Relaxed structures: I4/mmm Hf3Te2(001) on P4/nmm InBi(001)

9 cells of Hf3Te2(001) on 5 of InBi(001), with [100] along [120]; the film is strained by −1.4% and −1.4% in the plane and +1.0% along its normal. The learned potential PET-MAD placed the film on the substrate, for up to three pairs of terminations. DFT then relaxed up to 6 Å on each side of the interface, with the rest of the substrate held and the rest of the film rigid, and the same atoms of each slab alone.

The interface (30 Bi, 54 Hf, 30 In and 36 Te atoms), relaxed in r2SCAN+rVV10:
150
Lattice="4.8673 9.7347 0 -9.7347 4.8673 0 0 0 46.08" pbc="T T F"
Bi -4.854 2.441 6.844
Bi 0.013 2.441 6.844
Bi -4.854 7.308 6.844
Bi 0.013 7.308 6.844
Bi -4.854 12.176 6.844
In 0.003 0.005 8.633
In -2.421 2.437 8.631
In -4.865 4.872 8.633
In 0.002 4.872 8.633
In -7.288 7.305 8.631
In -2.421 7.305 8.631
In 2.447 7.305 8.631
In -4.865 9.74 8.633
In 0.002 9.74 8.633
In -2.421 12.172 8.631
Bi -7.302 4.871 10.516
Bi -2.435 4.871 10.516
Bi 2.433 4.871 10.516
Bi -2.435 9.739 10.516
Bi 2.433 9.738 10.516
Bi -4.867 2.434 11.84
Bi 0 2.434 11.84
Bi -4.867 7.301 11.84
Bi 0 7.301 11.84
Bi -4.867 12.168 11.84
In 0 0 13.737
In -2.434 2.434 13.737
In -4.867 4.867 13.737
In 0 4.867 13.737
In -7.301 7.301 13.737
In -2.434 7.301 13.737
In 2.434 7.301 13.737
In -4.867 9.735 13.737
In 0 9.735 13.737
In -2.434 12.168 13.737
Bi -7.301 4.867 15.634
Bi -2.434 4.867 15.634
Bi 2.434 4.867 15.634
Bi -2.434 9.735 15.634
Bi 2.434 9.735 15.634
Bi 0.022 2.458 16.99
Bi -4.866 7.301 16.976
Bi -0.024 7.281 16.992
Bi 0.024 12.144 16.956
Bi -4.896 12.193 16.956
In -4.817 4.851 18.843
In -4.918 9.753 18.843
In -2.436 12.168 18.819
In -2.422 2.422 18.868
In -9.724 4.879 18.881
In 0.001 4.869 18.922
In -7.288 7.34 18.904
In -2.447 7.268 18.908
In 2.42 7.321 18.873
In -0.017 9.727 18.885
Bi -7.244 4.861 20.642
Bi -2.496 9.744 20.649
Bi -2.434 4.814 20.732
Bi 2.436 4.923 20.732
Bi 2.432 9.741 20.696
Te -1.577 1.635 23.982
Te -4.835 3.256 23.96
Te -8.081 4.878 24.032
Te 0.04 4.879 23.971
Te -3.207 6.517 23.985
Te -6.446 8.109 23.984
Te 1.659 8.122 23.985
Te -1.571 9.748 24.029
Te -4.818 11.37 23.96
Hf 0.853 2.452 25.326
Hf -2.397 4.073 25.308
Hf -5.636 5.683 25.328
Hf 2.478 5.685 25.308
Hf -0.772 7.307 25.325
Hf -4.017 8.943 25.327
Hf 4.088 8.933 25.327
Hf 0.861 10.56 25.326
Hf -2.393 12.18 25.334
Hf -1.579 1.645 27.055
Hf -4.821 3.255 27.05
Hf -8.079 4.88 27.069
Hf 0.04 4.88 27.05
Hf -3.209 6.503 27.055
Hf -6.444 8.123 27.055
Hf 1.661 8.113 27.055
Hf -1.574 9.747 27.068
Hf -4.832 11.371 27.05
Hf 0.852 2.446 28.791
Hf -2.393 4.068 28.791
Hf -5.638 5.691 28.791
Hf 2.474 5.691 28.791
Hf -0.77 7.313 28.791
Hf -4.015 8.935 28.791
Hf 4.097 8.935 28.791
Hf 0.852 10.558 28.791
Hf -2.393 12.18 28.791
Te -1.582 1.634 30.125
Te -4.827 3.256 30.125
Te -8.072 4.879 30.125
Te 0.04 4.879 30.125
Te -3.205 6.501 30.125
Te -6.45 8.124 30.125
Te 1.663 8.124 30.125
Te -1.582 9.746 30.125
Te -4.827 11.368 30.125
Te 0.851 2.445 33.224
Te -2.393 4.067 33.224
Te -5.638 5.69 33.224
Te 2.474 5.69 33.224
Te -0.771 7.312 33.224
Te -4.016 8.935 33.224
Te 4.096 8.935 33.224
Te 0.851 10.557 33.224
Te -2.393 12.18 33.224
Hf -1.581 1.635 34.558
Hf -4.826 3.257 34.558
Hf -8.07 4.88 34.558
Hf 0.042 4.88 34.558
Hf -3.203 6.502 34.558
Hf -6.448 8.125 34.558
Hf 1.664 8.125 34.558
Hf -1.581 9.747 34.558
Hf -4.826 11.37 34.558
Hf 0.855 2.444 36.276
Hf -2.39 4.067 36.276
Hf -5.635 5.689 36.276
Hf 2.477 5.689 36.276
Hf -0.768 7.312 36.276
Hf -4.013 8.934 36.276
Hf 4.099 8.934 36.276
Hf 0.855 10.557 36.276
Hf -2.39 12.179 36.276
Hf -1.581 1.632 37.976
Hf -4.826 3.255 37.976
Hf -8.071 4.877 37.976
Hf 0.041 4.877 37.976
Hf -3.203 6.5 37.976
Hf -6.448 8.122 37.976
Hf 1.664 8.122 37.976
Hf -1.581 9.745 37.976
Hf -4.826 11.367 37.976
Te 0.854 2.443 39.314
Te -2.391 4.066 39.314
Te -5.635 5.688 39.314
Te 2.477 5.688 39.314
Te -0.768 7.311 39.314
Te -4.013 8.933 39.314
Te 4.099 8.933 39.314
Te 0.854 10.556 39.314
Te -2.391 12.178 39.314

The strained slab of I4/mmm Hf3Te2(001) alone (54 Hf and 36 Te atoms), relaxed in r2SCAN+rVV10:
90
Lattice="4.8673 9.7347 0 -9.7347 4.8673 0 0 0 28.8" pbc="T T F"
Te -1.582 1.637 6.719
Te -4.826 3.259 6.719
Te -8.071 4.882 6.719
Te 0.041 4.882 6.719
Te -3.204 6.504 6.719
Te -6.449 8.127 6.719
Te 1.663 8.127 6.719
Te -1.582 9.749 6.719
Te -4.826 11.372 6.719
Hf 0.852 2.448 8.055
Hf -2.393 4.071 8.055
Hf -5.638 5.693 8.055
Hf 2.474 5.693 8.055
Hf -0.771 7.315 8.055
Hf -4.015 8.938 8.055
Hf 4.097 8.938 8.055
Hf 0.852 10.56 8.055
Hf -2.393 12.183 8.055
Hf -1.582 1.637 9.782
Hf -4.827 3.259 9.782
Hf -8.071 4.882 9.782
Hf 0.041 4.882 9.782
Hf -3.204 6.504 9.782
Hf -6.449 8.127 9.782
Hf 1.663 8.127 9.782
Hf -1.582 9.749 9.782
Hf -4.827 11.371 9.782
Hf 0.852 2.448 11.518
Hf -2.393 4.071 11.518
Hf -5.638 5.693 11.518
Hf 2.474 5.693 11.518
Hf -0.77 7.316 11.518
Hf -4.015 8.938 11.518
Hf 4.097 8.938 11.518
Hf 0.852 10.56 11.518
Hf -2.393 12.183 11.518
Te -1.582 1.636 12.851
Te -4.827 3.259 12.851
Te -8.072 4.881 12.851
Te 0.04 4.881 12.851
Te -3.205 6.503 12.851
Te -6.45 8.126 12.851
Te 1.663 8.126 12.851
Te -1.582 9.748 12.851
Te -4.827 11.371 12.851
Te 0.851 2.447 15.95
Te -2.393 4.07 15.95
Te -5.638 5.692 15.95
Te 2.474 5.692 15.95
Te -0.771 7.315 15.95
Te -4.016 8.937 15.95
Te 4.096 8.937 15.95
Te 0.852 10.56 15.95
Te -2.393 12.182 15.95
Hf -1.581 1.637 17.285
Hf -4.826 3.26 17.285
Hf -8.07 4.882 17.285
Hf 0.042 4.882 17.285
Hf -3.203 6.505 17.285
Hf -6.448 8.127 17.285
Hf 1.664 8.127 17.285
Hf -1.581 9.749 17.285
Hf -4.826 11.372 17.285
Hf 0.855 2.447 19.003
Hf -2.39 4.069 19.003
Hf -5.635 5.692 19.003
Hf 2.477 5.692 19.003
Hf -0.768 7.314 19.003
Hf -4.013 8.937 19.003
Hf 4.099 8.937 19.003
Hf 0.855 10.559 19.003
Hf -2.39 12.181 19.003
Hf -1.581 1.635 20.702
Hf -4.826 3.257 20.702
Hf -8.071 4.88 20.702
Hf 0.041 4.88 20.702
Hf -3.204 6.502 20.702
Hf -6.448 8.125 20.702
Hf 1.664 8.125 20.702
Hf -1.581 9.747 20.702
Hf -4.826 11.37 20.702
Te 0.854 2.446 22.04
Te -2.391 4.068 22.04
Te -5.635 5.691 22.04
Te 2.477 5.691 22.04
Te -0.768 7.313 22.04
Te -4.013 8.936 22.04
Te 4.099 8.936 22.04
Te 0.854 10.558 22.04
Te -2.391 12.18 22.04
